Relaxed surfaces of CsDySb2Te5 (Pnma)

Miller indices refer to the conventional cell with roughly a = 13.4 Å, b = 4.4 Å, c = 23.0 Å. A slab's termination, or an adsorbate's site, needn't be the most stable one. Unless it was free, the lattice is the bulk crystal's, which may come from another functional.

A (001) slab (4 Cs, 4 Dy, 8 Sb and 20 Te atoms), relaxed in r2SCAN:
36
Lattice="4.3972 0 0 0 13.4331 0 0 0 40.7129" pbc="T T F"
Te 3.298 2.715 8.414
Sb 1.099 4.23 9.574
Te 3.298 6.579 10.764
Cs 3.298 0.078 11.356
Te 1.099 3.016 12.139
Sb 1.099 8.252 12.316
Dy 3.298 4.887 13.217
Te 3.298 10.146 13.171
Te 1.099 6.57 14.575
Te 1.099 13.305 14.687
Dy 3.298 11.546 15.918
Te 3.298 3.44 15.975
Sb 1.099 1.684 16.94
Te 1.099 9.739 17.159
Cs 3.298 6.712 17.972
Te 3.298 13.298 18.421
Sb 1.099 11.217 19.623
Te 1.099 3.749 19.777
Te 3.298 9.684 20.936
Sb 3.298 2.216 21.09
Te 1.099 0.135 22.292
Cs 1.099 6.721 22.741
Te 3.298 3.694 23.554
Sb 3.298 11.75 23.773
Te 1.099 9.994 24.738
Dy 1.099 1.887 24.795
Te 3.298 0.128 26.026
Te 3.298 6.863 26.138
Te 1.099 3.287 27.542
Dy 1.099 8.546 27.496
Sb 3.298 5.181 28.397
Te 3.298 10.417 28.574
Cs 1.099 13.355 29.357
Te 1.099 6.854 29.948
Sb 3.298 9.203 31.139
Te 1.099 10.718 32.299

A (101) slab (4 Cs, 4 Dy, 8 Sb and 20 Te atoms), relaxed in r2SCAN with the first 14 atoms held:
36
Lattice="4.3972 0 0 0 26.6947 0 0 0 26.6807" pbc="T T F"
Te 1.099 1.987 11.715
Sb 1.099 4.859 11.756
Te 3.298 21.514 12.252
Te 1.099 8.313 12.504
Te 1.099 14.409 12.643
Dy 1.099 11.325 12.786
Sb 1.099 23.741 13.03
Sb 3.298 16.129 13.651
Dy 3.298 1.85 13.894
Te 3.298 25.461 14.038
Te 3.298 4.862 14.177
Te 1.099 18.356 14.428
Sb 3.298 8.316 14.925
Te 3.298 11.189 14.966
Te 1.099 8.672 8.059
Te 1.099 20.45 8.527
Cs 1.099 13.952 8.93
Cs 3.298 1.011 8.97
Dy 3.298 22.458 9.5
Te 3.298 5.307 9.737
Te 1.099 24.528 9.735
Sb 3.298 8.454 9.94
Te 3.298 11.586 10.693
Te 3.298 17.301 10.808
Sb 1.099 19.344 11.161
Sb 3.298 20.526 15.52
Te 1.099 22.569 15.872
Te 1.099 1.59 15.988
Sb 1.099 4.722 16.741
Te 1.099 7.869 16.944
Te 3.298 15.342 16.946
Dy 1.099 17.412 17.181
Cs 1.099 12.164 17.71
Cs 3.298 25.918 17.751
Te 3.298 19.42 18.153
Te 3.298 4.503 18.622

A (100) slab (4 Cs, 4 Dy, 8 Sb and 20 Te atoms), relaxed in r2SCAN with the first 12 atoms held:
36
Lattice="4.3972 0 0 0 23.0686 0 0 0 29.6999" pbc="T T F"
Sb 1.099 10.838 12.611
Dy 3.298 7.162 12.945
Sb 3.298 14.979 13.203
Te 1.099 5.854 14.657
Te 3.298 9.622 14.704
Cs 3.298 2.475 14.793
Cs 1.099 20.593 14.907
Te 1.099 13.446 14.995
Te 3.298 17.214 15.042
Sb 1.099 8.089 16.497
Dy 1.099 15.907 16.755
Sb 3.298 12.231 17.089
Te 3.298 17.255 8.188
Te 1.099 21.277 8.224
Cs 1.099 14.144 8.414
Dy 1.099 18.556 9.708
Sb 3.298 22.136 10
Sb 1.099 2.623 10.48
Te 1.099 8.366 11.117
Te 3.298 12.271 11.186
Te 3.298 4.296 11.345
Te 1.099 16.042 11.553
Te 3.298 19.875 11.638
Te 1.099 0.53 12.231
Te 3.298 22.539 17.469
Te 1.099 3.194 18.061
Te 3.298 7.027 18.147
Te 1.099 18.773 18.355
Te 1.099 10.798 18.514
Te 3.298 14.702 18.583
Sb 3.298 20.445 19.22
Sb 1.099 0.933 19.7
Dy 3.298 4.513 19.992
Cs 3.298 8.925 21.286
Te 3.298 1.791 21.476
Te 1.099 5.813 21.512
